Relaxed structures from a DFT study of H at the Σ11 (113)[1-10] symmetric tilt grain boundary in fcc Ir

They can include metastable forms and reference structures, such as a clean host or a free molecule. Learned potentials proposed many of the starting structures, and made any amorphous part.

A periodic cell (1 H and 154 Ir atoms), relaxed in r2SCAN with the first 21 atoms held:
155
Lattice="9.5158 -4.5086 0 0 9.0173 0 0 0 25.7641" pbc="T T T"
Ir 7.477 -2.276 0
Ir 0.68 2.233 0
Ir 3.399 2.233 0
Ir 6.117 2.233 0
Ir 8.836 2.233 0
Ir 2.039 6.741 0
Ir 4.758 6.741 0
Ir 2.039 0.203 1.291
Ir 4.758 0.203 1.291
Ir 7.477 0.203 1.291
Ir 0.68 4.712 1.291
Ir 3.399 4.712 1.291
Ir 6.117 4.712 1.291
Ir 8.836 4.712 1.291
Ir 2.039 0.203 24.473
Ir 4.758 0.203 24.473
Ir 7.477 0.203 24.473
Ir 0.68 4.712 24.473
Ir 3.399 4.712 24.473
Ir 6.117 4.712 24.473
Ir 8.836 4.712 24.473
Ir 6.12 -1.839 2.341
Ir 8.839 -1.839 2.341
Ir 2.042 2.67 2.341
Ir 4.76 2.67 2.341
Ir 7.479 2.67 2.341
Ir 0.682 7.179 2.341
Ir 3.401 7.179 2.341
Ir 0.678 0.621 3.555
Ir 3.397 0.622 3.555
Ir 6.116 0.621 3.555
Ir 8.835 0.621 3.554
Ir 2.038 5.13 3.555
Ir 4.757 5.13 3.555
Ir 7.475 5.13 3.555
Ir 4.757 -1.435 4.692
Ir 7.476 -1.435 4.691
Ir 0.679 3.073 4.692
Ir 3.398 3.073 4.692
Ir 6.116 3.073 4.692
Ir 8.835 3.073 4.691
Ir 2.038 7.582 4.692
Ir 8.837 -3.481 5.86
Ir 2.041 1.027 5.861
Ir 4.76 1.027 5.861
Ir 7.479 1.027 5.86
Ir 0.681 5.536 5.861
Ir 3.4 5.536 5.861
Ir 6.119 5.536 5.861
Ir 3.397 -1.022 7.012
Ir 6.117 -1.022 7.011
Ir 8.835 -1.022 7.012
Ir 2.038 3.487 7.012
Ir 4.757 3.487 7.012
Ir 7.475 3.487 7.012
Ir 0.678 7.996 7.011
Ir 7.478 -3.067 8.181
Ir 0.68 1.441 8.181
Ir 3.4 1.441 8.181
Ir 6.119 1.441 8.181
Ir 8.838 1.441 8.181
Ir 2.04 5.95 8.181
Ir 4.76 5.95 8.181
Ir 2.039 -0.616 9.318
Ir 4.761 -0.617 9.318
Ir 7.479 -0.616 9.318
Ir 0.681 3.893 9.319
Ir 3.4 3.893 9.318
Ir 6.119 3.893 9.319
Ir 8.837 3.893 9.319
Ir 6.116 -2.665 10.532
Ir 8.833 -2.665 10.533
Ir 2.036 1.845 10.53
Ir 4.758 1.845 10.53
Ir 7.476 1.843 10.533
Ir 0.677 6.352 10.532
Ir 3.397 6.353 10.529
Ir 0.679 -0.198 11.583
Ir 3.398 -0.192 11.575
Ir 6.118 -0.198 11.583
Ir 8.836 -0.199 11.587
Ir 2.038 4.314 11.585
Ir 4.758 4.314 11.585
Ir 7.476 4.31 11.587
Ir 4.761 -2.231 12.873
Ir 7.479 -2.232 12.873
Ir 0.681 2.278 12.871
Ir 3.402 2.288 12.86
Ir 6.122 2.278 12.872
Ir 8.84 2.276 12.873
Ir 2.042 6.786 12.873
Ir 3.403 -0.229 14.136
Ir 0.672 -0.206 14.162
Ir 6.131 -0.206 14.162
Ir 8.839 -0.202 14.168
Ir 2.04 4.312 14.165
Ir 4.763 4.31 14.165
Ir 7.48 4.307 14.168
Ir 6.121 -2.669 15.219
Ir 8.833 -2.671 15.22
Ir 7.482 1.837 15.22
Ir 2.009 1.868 15.199
Ir 4.79 1.866 15.2
Ir 0.678 6.349 15.219
Ir 3.4 6.337 15.22
H 3.379 0.663 15.933
Ir 2.01 -0.646 16.445
Ir 4.791 -0.645 16.444
Ir 7.482 -0.617 16.438
Ir 0.68 3.891 16.438
Ir 3.401 3.9 16.437
Ir 6.121 3.89 16.438
Ir 8.835 3.891 16.438
Ir 7.477 -3.071 17.577
Ir 0.669 1.442 17.582
Ir 6.129 1.442 17.582
Ir 8.837 1.437 17.576
Ir 3.4 1.461 17.624
Ir 2.039 5.944 17.579
Ir 4.759 5.944 17.579
Ir 8.838 -1.022 18.75
Ir 2.037 3.487 18.749
Ir 4.763 3.488 18.749
Ir 3.4 -1.032 18.757
Ir 6.12 -1.025 18.75
Ir 7.478 3.486 18.75
Ir 0.679 7.993 18.75
Ir 8.837 -3.483 19.901
Ir 2.038 1.023 19.904
Ir 4.763 1.023 19.904
Ir 7.48 1.026 19.901
Ir 0.681 5.534 19.901
Ir 3.401 5.533 19.901
Ir 6.12 5.534 19.901
Ir 4.762 -1.438 21.072
Ir 7.481 -1.436 21.071
Ir 0.681 3.072 21.072
Ir 3.401 3.071 21.073
Ir 6.121 3.072 21.072
Ir 8.838 3.072 21.071
Ir 2.04 7.579 21.072
Ir 0.681 0.62 22.209
Ir 3.4 0.618 22.21
Ir 6.119 0.62 22.209
Ir 8.837 0.62 22.208
Ir 2.041 5.128 22.208
Ir 4.759 5.128 22.208
Ir 7.478 5.129 22.208
Ir 6.12 -1.838 23.422
Ir 8.839 -1.839 23.423
Ir 2.042 2.67 23.422
Ir 4.76 2.67 23.422
Ir 7.478 2.67 23.424
Ir 0.681 7.179 23.422
Ir 3.401 7.178 23.422

A periodic cell (1 H and 153 Ir atoms), relaxed in r2SCAN with the first 21 atoms held:
154
Lattice="9.5158 -4.5086 0 0 9.0173 0 0 0 25.7641" pbc="T T T"
Ir 7.477 -2.276 0
Ir 0.68 2.233 0
Ir 3.399 2.233 0
Ir 6.117 2.233 0
Ir 8.836 2.233 0
Ir 2.039 6.741 0
Ir 4.758 6.741 0
Ir 2.039 0.203 1.291
Ir 4.758 0.203 1.291
Ir 7.477 0.203 1.291
Ir 0.68 4.712 1.291
Ir 3.399 4.712 1.291
Ir 6.117 4.712 1.291
Ir 8.836 4.712 1.291
Ir 2.039 0.203 24.473
Ir 4.758 0.203 24.473
Ir 7.477 0.203 24.473
Ir 0.68 4.712 24.473
Ir 3.399 4.712 24.473
Ir 6.117 4.712 24.473
Ir 8.836 4.712 24.473
Ir 6.121 -1.838 2.35
Ir 8.838 -1.839 2.345
Ir 2.042 2.669 2.344
Ir 4.761 2.669 2.344
Ir 7.478 2.671 2.349
Ir 0.681 7.178 2.344
Ir 3.401 7.178 2.345
Ir 0.679 0.618 3.558
Ir 3.398 0.619 3.559
Ir 6.117 0.621 3.562
Ir 8.834 0.621 3.561
Ir 2.038 5.128 3.562
Ir 4.757 5.128 3.561
Ir 7.476 5.128 3.561
Ir 4.757 -1.438 4.7
Ir 7.483 -1.437 4.709
Ir 0.681 3.07 4.697
Ir 3.395 3.072 4.698
Ir 6.108 3.072 4.713
Ir 8.835 3.071 4.701
Ir 2.038 7.58 4.702
Ir 8.841 -3.483 5.866
Ir 2.041 1.025 5.872
Ir 4.756 1.025 5.867
Ir 7.478 1.024 5.872
Ir 0.683 5.532 5.874
Ir 3.399 5.533 5.874
Ir 6.12 5.533 5.87
Ir 3.399 -1.027 7.023
Ir 6.118 -1.027 7.021
Ir 8.833 -1.024 7.023
Ir 2.039 3.486 7.031
Ir 4.757 3.484 7.025
Ir 7.476 3.482 7.024
Ir 0.678 7.989 7.024
Ir 7.483 -3.077 8.196
Ir 0.686 1.443 8.193
Ir 3.394 1.444 8.195
Ir 6.112 1.427 8.201
Ir 8.841 1.437 8.196
Ir 4.76 5.945 8.198
Ir 2.049 5.952 8.22
Ir 2.04 -0.618 9.343
Ir 4.754 -0.617 9.331
Ir 7.482 -0.615 9.327
Ir 0.715 3.873 9.333
Ir 3.388 3.894 9.347
Ir 6.114 3.891 9.332
Ir 8.837 3.894 9.328
Ir 6.118 -2.667 10.542
Ir 8.861 -2.66 10.545
Ir 7.48 1.84 10.543
Ir 2.045 1.86 10.56
Ir 4.733 1.864 10.55
Ir 3.401 6.337 10.551
Ir 0.715 6.354 10.571
H 1.049 4.686 11.038
Ir 0.676 -0.196 11.598
Ir 3.402 -0.195 11.599
Ir 6.113 -0.194 11.589
Ir 8.827 -0.232 11.601
Ir 4.733 4.308 11.583
Ir 7.475 4.309 11.588
Ir 4.751 -2.251 12.866
Ir 7.483 -2.231 12.88
Ir 0.685 2.294 12.872
Ir 3.393 2.308 12.864
Ir 6.12 2.275 12.879
Ir 8.847 2.264 12.878
Ir 2.05 6.796 12.898
Ir 2.042 4.317 14.096
Ir 4.748 4.3 14.149
Ir 0.679 -0.203 14.169
Ir 3.407 -0.207 14.169
Ir 6.116 -0.208 14.169
Ir 8.851 -0.203 14.164
Ir 7.481 4.305 14.168
Ir 6.119 -2.671 15.216
Ir 8.84 -2.67 15.222
Ir 4.756 1.84 15.216
Ir 7.477 1.837 15.217
Ir 2.042 1.851 15.181
Ir 0.688 6.349 15.206
Ir 3.395 6.347 15.206
Ir 2.041 -0.619 16.433
Ir 4.762 -0.618 16.435
Ir 7.477 -0.616 16.428
Ir 0.692 3.891 16.419
Ir 3.394 3.892 16.418
Ir 6.118 3.894 16.427
Ir 8.836 3.891 16.435
Ir 7.479 -3.071 17.57
Ir 0.685 1.437 17.568
Ir 3.395 1.436 17.567
Ir 6.115 1.438 17.569
Ir 8.838 1.438 17.568
Ir 2.041 5.947 17.566
Ir 4.758 5.946 17.568
Ir 3.4 -1.025 18.741
Ir 6.121 -1.026 18.742
Ir 8.845 -1.024 18.726
Ir 2.04 3.485 18.734
Ir 4.751 3.485 18.725
Ir 7.476 3.482 18.741
Ir 0.681 7.992 18.741
Ir 8.839 -3.482 19.892
Ir 2.042 1.026 19.893
Ir 4.759 1.027 19.893
Ir 7.478 1.025 19.891
Ir 0.683 5.535 19.893
Ir 3.4 5.535 19.893
Ir 6.12 5.533 19.892
Ir 4.761 -1.439 21.064
Ir 7.481 -1.437 21.062
Ir 0.683 3.071 21.063
Ir 3.402 3.071 21.063
Ir 6.118 3.071 21.061
Ir 8.838 3.07 21.064
Ir 2.041 7.579 21.067
Ir 0.681 0.619 22.203
Ir 3.4 0.619 22.204
Ir 6.118 0.619 22.201
Ir 8.837 0.619 22.202
Ir 2.04 5.127 22.203
Ir 4.759 5.128 22.202
Ir 7.478 5.128 22.201
Ir 6.12 -1.839 23.421
Ir 8.839 -1.838 23.418
Ir 2.041 2.671 23.418
Ir 4.76 2.67 23.418
Ir 7.478 2.67 23.421
Ir 0.681 7.178 23.419
Ir 3.401 7.179 23.419

A slab (1 H and 154 Ir atoms), relaxed in r2SCAN with the first 21 atoms held:
155
Lattice="9.5158 -4.5086 0 0 9.0173 0 0 0 37.1" pbc="T T F"
Ir 2.036 0.199 17.839
Ir 4.755 0.199 17.839
Ir 7.474 0.199 17.839
Ir 0.677 4.708 17.839
Ir 3.396 4.707 17.839
Ir 6.114 4.707 17.839
Ir 8.833 4.707 17.839
Ir 7.474 -2.278 19.133
Ir 0.677 2.231 19.133
Ir 3.396 2.231 19.133
Ir 6.114 2.231 19.133
Ir 8.833 2.231 19.133
Ir 2.036 6.739 19.133
Ir 4.755 6.739 19.133
Ir 2.036 0.206 20.416
Ir 4.755 0.206 20.416
Ir 7.474 0.206 20.416
Ir 0.677 4.715 20.416
Ir 3.396 4.715 20.416
Ir 6.114 4.715 20.416
Ir 8.833 4.715 20.416
H 2.037 1.914 5.364
Ir 4.762 -2.208 6.487
Ir 7.473 -2.205 6.49
Ir 0.681 2.315 6.469
Ir 3.392 2.315 6.468
Ir 6.115 2.303 6.489
Ir 8.827 2.3 6.487
Ir 2.036 6.812 6.487
Ir 0.67 -0.199 7.419
Ir 3.398 -0.2 7.42
Ir 6.116 -0.183 7.388
Ir 8.826 -0.181 7.394
Ir 2.034 4.336 7.41
Ir 4.758 4.327 7.397
Ir 7.469 4.325 7.388
Ir 6.119 -2.697 8.664
Ir 8.837 -2.703 8.657
Ir 2.036 1.811 8.661
Ir 4.75 1.806 8.656
Ir 7.469 1.812 8.664
Ir 0.676 6.323 8.664
Ir 3.396 6.324 8.663
Ir 2.037 -0.616 9.798
Ir 4.76 -0.616 9.794
Ir 7.477 -0.62 9.793
Ir 0.676 3.89 9.79
Ir 3.398 3.89 9.79
Ir 6.113 3.889 9.794
Ir 8.83 3.893 9.793
Ir 0.676 1.432 10.94
Ir 3.395 1.432 10.939
Ir 8.832 1.431 10.942
Ir 2.035 5.939 10.943
Ir 4.754 5.939 10.942
Ir 7.469 -3.078 10.95
Ir 6.117 1.431 10.95
Ir 3.395 -1.028 12.098
Ir 6.112 -1.028 12.097
Ir 8.832 -1.028 12.098
Ir 2.035 3.481 12.096
Ir 4.754 3.48 12.098
Ir 7.474 3.48 12.097
Ir 0.675 7.99 12.099
Ir 8.835 -3.484 13.275
Ir 2.036 1.024 13.274
Ir 4.753 1.025 13.275
Ir 7.473 1.024 13.274
Ir 0.677 5.532 13.275
Ir 3.395 5.532 13.275
Ir 6.115 5.532 13.274
Ir 4.755 -1.439 14.426
Ir 7.474 -1.439 14.427
Ir 0.676 3.07 14.425
Ir 3.395 3.07 14.425
Ir 6.113 3.069 14.427
Ir 8.832 3.07 14.426
Ir 2.035 7.579 14.425
Ir 0.676 0.617 15.578
Ir 3.395 0.617 15.577
Ir 6.114 0.616 15.579
Ir 8.831 0.617 15.577
Ir 2.036 5.126 15.577
Ir 4.755 5.126 15.576
Ir 7.472 5.125 15.579
Ir 6.116 -1.842 16.788
Ir 8.835 -1.841 16.788
Ir 2.038 2.667 16.787
Ir 4.756 2.667 16.788
Ir 7.475 2.667 16.787
Ir 0.678 7.176 16.786
Ir 3.397 7.175 16.787
Ir 6.114 -1.836 21.468
Ir 8.833 -1.836 21.468
Ir 2.036 2.672 21.468
Ir 4.755 2.672 21.468
Ir 7.473 2.672 21.468
Ir 0.676 7.181 21.468
Ir 3.395 7.181 21.468
Ir 0.677 0.623 22.69
Ir 3.395 0.623 22.69
Ir 6.114 0.623 22.69
Ir 8.833 0.623 22.69
Ir 2.036 5.132 22.69
Ir 4.755 5.132 22.69
Ir 7.474 5.132 22.69
Ir 4.755 -1.432 23.815
Ir 7.474 -1.432 23.815
Ir 0.677 3.076 23.815
Ir 3.396 3.076 23.815
Ir 6.115 3.076 23.815
Ir 8.833 3.076 23.815
Ir 2.036 7.585 23.815
Ir 8.833 -3.48 25.004
Ir 2.036 1.029 25.004
Ir 4.755 1.029 25.004
Ir 7.474 1.029 25.004
Ir 0.677 5.537 25.004
Ir 3.396 5.537 25.004
Ir 6.114 5.537 25.004
Ir 3.394 -1.022 26.151
Ir 6.113 -1.022 26.151
Ir 8.832 -1.022 26.151
Ir 2.035 3.487 26.151
Ir 4.754 3.487 26.151
Ir 7.473 3.487 26.151
Ir 0.676 7.996 26.151
Ir 7.474 -3.069 27.312
Ir 0.677 1.44 27.312
Ir 3.396 1.44 27.312
Ir 6.115 1.44 27.312
Ir 8.834 1.44 27.312
Ir 2.037 5.949 27.312
Ir 4.755 5.948 27.312
Ir 2.036 -0.64 28.427
Ir 4.755 -0.64 28.427
Ir 7.474 -0.64 28.427
Ir 0.677 3.869 28.427
Ir 3.396 3.869 28.427
Ir 6.115 3.869 28.427
Ir 8.834 3.869 28.427
Ir 6.112 -2.63 29.716
Ir 8.831 -2.63 29.716
Ir 2.034 1.878 29.716
Ir 4.753 1.878 29.716
Ir 7.472 1.878 29.716
Ir 0.675 6.387 29.716
Ir 3.393 6.387 29.716
Ir 0.677 -0.146 30.603
Ir 3.396 -0.146 30.603
Ir 6.115 -0.146 30.603
Ir 8.833 -0.146 30.603
Ir 2.036 4.363 30.603
Ir 4.755 4.363 30.603
Ir 7.474 4.363 30.603

A slab (1 H and 154 Ir atoms), relaxed in r2SCAN with the first 21 atoms held:
155
Lattice="9.5158 -4.5086 0 0 9.0173 0 0 0 37.1" pbc="T T F"
Ir 2.036 0.199 17.839
Ir 4.755 0.199 17.839
Ir 7.474 0.199 17.839
Ir 0.677 4.708 17.839
Ir 3.396 4.707 17.839
Ir 6.114 4.707 17.839
Ir 8.833 4.707 17.839
Ir 7.474 -2.278 19.133
Ir 0.677 2.231 19.133
Ir 3.396 2.231 19.133
Ir 6.114 2.231 19.133
Ir 8.833 2.231 19.133
Ir 2.036 6.739 19.133
Ir 4.755 6.739 19.133
Ir 2.036 0.206 20.416
Ir 4.755 0.206 20.416
Ir 7.474 0.206 20.416
Ir 0.677 4.715 20.416
Ir 3.396 4.715 20.416
Ir 6.114 4.715 20.416
Ir 8.833 4.715 20.416
Ir 4.755 -2.203 6.493
Ir 7.473 -2.203 6.492
Ir 0.676 2.306 6.492
Ir 3.395 2.306 6.492
Ir 6.114 2.306 6.492
Ir 8.833 2.306 6.492
Ir 2.036 6.815 6.492
Ir 0.674 -0.181 7.388
Ir 3.393 -0.181 7.388
Ir 6.112 -0.181 7.389
Ir 8.83 -0.181 7.389
Ir 2.033 4.328 7.388
Ir 4.752 4.328 7.388
Ir 7.471 4.328 7.388
Ir 6.114 -2.697 8.665
Ir 8.833 -2.697 8.665
Ir 2.036 1.812 8.665
Ir 4.754 1.812 8.665
Ir 7.473 1.812 8.665
Ir 0.676 6.32 8.665
Ir 3.395 6.32 8.665
Ir 2.037 -0.617 9.792
Ir 4.756 -0.617 9.792
Ir 7.475 -0.617 9.792
Ir 0.678 3.892 9.792
Ir 3.397 3.892 9.792
Ir 6.115 3.891 9.792
Ir 8.834 3.892 9.792
Ir 7.472 -3.077 10.942
Ir 0.675 1.432 10.942
Ir 3.394 1.432 10.942
Ir 6.113 1.432 10.942
Ir 8.832 1.432 10.942
Ir 2.035 5.94 10.942
Ir 4.754 5.94 10.942
Ir 3.394 -1.028 12.098
Ir 6.114 -1.028 12.098
Ir 8.832 -1.028 12.098
Ir 2.035 3.481 12.097
Ir 4.754 3.481 12.098
Ir 7.473 3.481 12.098
Ir 0.676 7.99 12.098
Ir 8.833 -3.485 13.275
Ir 2.036 1.024 13.275
Ir 4.755 1.024 13.275
Ir 7.474 1.024 13.275
Ir 0.677 5.532 13.275
Ir 3.395 5.532 13.275
Ir 6.114 5.533 13.275
Ir 4.754 -1.438 14.425
Ir 7.473 -1.438 14.425
Ir 0.676 3.07 14.426
Ir 3.395 3.07 14.425
Ir 6.114 3.07 14.425
Ir 8.832 3.07 14.425
Ir 2.035 7.579 14.425
Ir 0.676 0.617 15.578
Ir 3.395 0.617 15.578
Ir 6.113 0.617 15.578
Ir 8.832 0.617 15.578
Ir 2.035 5.126 15.578
Ir 4.754 5.126 15.578
Ir 7.473 5.126 15.578
Ir 6.115 -1.842 16.788
Ir 8.834 -1.841 16.787
Ir 2.038 2.667 16.787
Ir 4.756 2.667 16.787
Ir 7.475 2.667 16.787
Ir 0.678 7.176 16.788
Ir 3.397 7.176 16.788
Ir 6.113 -1.836 21.469
Ir 8.832 -1.836 21.469
Ir 2.037 2.672 21.469
Ir 4.755 2.672 21.47
Ir 7.473 2.672 21.468
Ir 0.676 7.18 21.468
Ir 3.396 7.181 21.469
Ir 0.677 0.623 22.69
Ir 3.395 0.623 22.689
Ir 6.113 0.623 22.689
Ir 8.833 0.623 22.69
Ir 2.036 5.132 22.69
Ir 4.756 5.131 22.689
Ir 7.474 5.131 22.69
Ir 4.752 -1.431 23.819
Ir 7.474 -1.432 23.815
Ir 0.677 3.077 23.815
Ir 3.395 3.077 23.814
Ir 6.117 3.077 23.819
Ir 8.835 3.076 23.814
Ir 2.035 7.585 23.814
Ir 8.833 -3.48 25.006
Ir 2.036 1.029 25.006
Ir 4.756 1.03 25.003
Ir 7.474 1.027 25.004
Ir 0.677 5.538 25.006
Ir 3.395 5.536 25.004
Ir 6.113 5.539 25.004
Ir 3.397 -1.021 26.145
Ir 7.47 3.487 26.146
Ir 6.114 -1.02 26.151
Ir 8.832 -1.024 26.151
Ir 2.034 3.485 26.151
Ir 4.753 3.488 26.151
Ir 0.675 7.996 26.151
Ir 7.473 -3.069 27.312
Ir 0.676 1.437 27.315
Ir 3.397 1.44 27.312
Ir 6.111 1.438 27.309
Ir 8.83 1.442 27.31
Ir 4.759 5.947 27.309
Ir 2.039 5.95 27.311
Ir 2.039 -0.647 28.43
Ir 4.749 -0.641 28.433
Ir 7.476 -0.639 28.428
Ir 0.677 3.875 28.431
Ir 3.394 3.87 28.427
Ir 6.121 3.868 28.433
Ir 8.831 3.861 28.43
Ir 6.113 -2.63 29.721
Ir 8.823 -2.631 29.706
Ir 2.041 1.878 29.704
Ir 4.752 1.878 29.72
Ir 7.467 1.87 29.707
Ir 0.674 6.381 29.683
Ir 3.398 6.38 29.708
Ir 0.676 -0.129 30.629
Ir 3.403 -0.148 30.606
Ir 6.115 -0.149 30.603
Ir 8.832 -0.145 30.609
Ir 2.037 4.364 30.609
Ir 4.754 4.361 30.603
Ir 7.466 4.362 30.607
H 0.643 8.209 32.068

A slab (1 H and 154 Ir atoms), relaxed in r2SCAN with the first 21 atoms held:
155
Lattice="9.5158 -4.5086 0 0 9.0173 0 0 0 37.1" pbc="T T F"
Ir 2.036 0.199 17.839
Ir 4.755 0.199 17.839
Ir 7.474 0.199 17.839
Ir 0.677 4.708 17.839
Ir 3.396 4.707 17.839
Ir 6.114 4.707 17.839
Ir 8.833 4.707 17.839
Ir 7.474 -2.278 19.133
Ir 0.677 2.231 19.133
Ir 3.396 2.231 19.133
Ir 6.114 2.231 19.133
Ir 8.833 2.231 19.133
Ir 2.036 6.739 19.133
Ir 4.755 6.739 19.133
Ir 2.036 0.206 20.416
Ir 4.755 0.206 20.416
Ir 7.474 0.206 20.416
Ir 0.677 4.715 20.416
Ir 3.396 4.715 20.416
Ir 6.114 4.715 20.416
Ir 8.833 4.715 20.416
H 0.673 0.696 5.808
Ir 4.761 -2.204 6.495
Ir 7.465 -2.197 6.497
Ir 0.677 2.328 6.492
Ir 3.404 2.312 6.497
Ir 6.108 2.304 6.494
Ir 8.81 2.284 6.482
Ir 2.057 6.794 6.483
Ir 0.674 -0.199 7.361
Ir 3.404 -0.185 7.398
Ir 6.115 -0.18 7.394
Ir 8.824 -0.17 7.38
Ir 2.04 4.339 7.381
Ir 4.75 4.329 7.394
Ir 7.46 4.323 7.398
Ir 6.117 -2.7 8.671
Ir 8.832 -2.698 8.664
Ir 2.036 1.811 8.663
Ir 4.752 1.808 8.671
Ir 7.471 1.821 8.672
Ir 0.677 6.344 8.652
Ir 3.399 6.33 8.672
Ir 2.039 -0.614 9.792
Ir 4.761 -0.616 9.8
Ir 7.479 -0.616 9.793
Ir 0.678 3.894 9.785
Ir 3.393 3.893 9.794
Ir 6.111 3.892 9.801
Ir 8.832 3.894 9.792
Ir 7.475 -3.078 10.944
Ir 0.675 1.431 10.942
Ir 3.392 1.431 10.944
Ir 6.114 1.432 10.945
Ir 8.835 1.434 10.939
Ir 2.032 5.942 10.939
Ir 4.753 5.94 10.945
Ir 3.397 -1.027 12.102
Ir 6.115 -1.026 12.099
Ir 8.834 -1.026 12.097
Ir 2.034 3.483 12.097
Ir 4.753 3.482 12.099
Ir 7.471 3.481 12.103
Ir 0.676 7.993 12.095
Ir 8.834 -3.484 13.277
Ir 2.035 1.025 13.277
Ir 4.754 1.025 13.276
Ir 7.475 1.025 13.275
Ir 0.677 5.534 13.273
Ir 3.395 5.534 13.275
Ir 6.116 5.534 13.277
Ir 4.754 -1.438 14.425
Ir 7.474 -1.438 14.425
Ir 0.676 3.07 14.425
Ir 3.394 3.071 14.425
Ir 6.114 3.071 14.425
Ir 8.833 3.071 14.425
Ir 2.035 7.579 14.425
Ir 0.676 0.617 15.579
Ir 3.394 0.618 15.579
Ir 6.114 0.617 15.578
Ir 8.833 0.617 15.578
Ir 2.035 5.126 15.578
Ir 4.754 5.126 15.578
Ir 7.473 5.126 15.579
Ir 6.115 -1.841 16.786
Ir 8.834 -1.841 16.788
Ir 2.037 2.667 16.788
Ir 4.756 2.668 16.786
Ir 7.475 2.667 16.787
Ir 0.678 7.176 16.788
Ir 3.397 7.176 16.788
Ir 6.114 -1.836 21.468
Ir 8.833 -1.836 21.468
Ir 2.036 2.672 21.468
Ir 4.755 2.672 21.468
Ir 7.473 2.672 21.468
Ir 0.676 7.181 21.468
Ir 3.395 7.181 21.468
Ir 0.677 0.623 22.69
Ir 3.395 0.623 22.69
Ir 6.114 0.624 22.69
Ir 8.833 0.624 22.69
Ir 2.036 5.132 22.69
Ir 4.755 5.132 22.69
Ir 7.474 5.132 22.69
Ir 4.755 -1.432 23.815
Ir 7.474 -1.432 23.815
Ir 0.677 3.077 23.814
Ir 3.396 3.077 23.815
Ir 6.115 3.077 23.815
Ir 8.833 3.077 23.815
Ir 2.036 7.585 23.815
Ir 8.833 -3.479 25.004
Ir 2.036 1.029 25.004
Ir 4.755 1.029 25.004
Ir 7.474 1.029 25.004
Ir 0.677 5.538 25.004
Ir 3.396 5.538 25.004
Ir 6.114 5.538 25.004
Ir 3.394 -1.021 26.15
Ir 6.113 -1.021 26.15
Ir 8.832 -1.021 26.15
Ir 2.035 3.488 26.15
Ir 4.754 3.488 26.15
Ir 7.473 3.488 26.15
Ir 0.676 7.996 26.15
Ir 7.474 -3.068 27.311
Ir 0.677 1.441 27.311
Ir 3.396 1.441 27.311
Ir 6.115 1.441 27.311
Ir 8.834 1.441 27.311
Ir 2.037 5.949 27.311
Ir 4.755 5.949 27.311
Ir 2.036 -0.639 28.426
Ir 4.755 -0.639 28.426
Ir 7.474 -0.639 28.426
Ir 0.677 3.87 28.426
Ir 3.396 3.87 28.426
Ir 6.115 3.87 28.426
Ir 8.834 3.87 28.426
Ir 6.112 -2.629 29.715
Ir 8.831 -2.629 29.715
Ir 2.034 1.879 29.715
Ir 4.753 1.879 29.715
Ir 7.472 1.879 29.715
Ir 0.675 6.388 29.715
Ir 3.394 6.388 29.715
Ir 0.677 -0.145 30.602
Ir 3.396 -0.145 30.602
Ir 6.115 -0.145 30.602
Ir 8.833 -0.145 30.602
Ir 2.036 4.364 30.602
Ir 4.755 4.364 30.602
Ir 7.474 4.364 30.602
